Relaxed structures: P-6m2 ZrTe(10-10) on Fm-3m ScSe(100)

1 cell of ZrTe(10-10) on 1 of ScSe(100), with [0001] along [011]; the film is strained by +1.9% and −0.4% in the plane and −0.4% along its normal. The learned potential PET-MAD placed the film on the substrate, for up to three pairs of terminations. DFT then relaxed up to 6 Å on each side of the interface, with the rest of the substrate held and the rest of the film rigid, and the same atoms of each slab alone.

The interface (5 Sc, 5 Se, 4 Te and 4 Zr atoms), relaxed in r2SCAN+rVV10:
18
Lattice="3.8564 0 0 0 3.8564 0 0 0 38.4" pbc="T T F"
Se 1.926 1.918 6.925
Sc 3.855 3.846 7.281
Sc 1.927 1.918 9.707
Se 3.854 3.847 9.848
Sc 0 0 12.497
Se 1.928 1.928 12.497
Se 0.005 0.003 15.187
Sc 1.934 1.931 15.252
Sc 0.006 0.005 17.835
Se 1.935 1.933 17.981
Te 0.008 0.008 20.864
Zr 1.937 1.936 22.1
Te 0.008 1.936 24.235
Zr 1.937 0.007 25.259
Te 0.008 0.008 27.467
Zr 1.938 1.936 28.559
Te 0.009 1.947 30.776
Zr 1.936 0.02 31.453

The strained slab of P-6m2 ZrTe(10-10) alone (4 Te and 4 Zr atoms), relaxed in r2SCAN+rVV10:
8
Lattice="3.8564 0 0 0 3.8564 0 0 0 24" pbc="T T F"
Te 0.007 0.003 6.712
Zr 1.936 1.931 7.923
Te 0.007 1.931 10.088
Zr 1.935 0.002 11.146
Te 0.006 0.001 13.342
Zr 1.937 1.929 14.434
Te 0.007 1.94 16.651
Zr 1.934 0.013 17.328
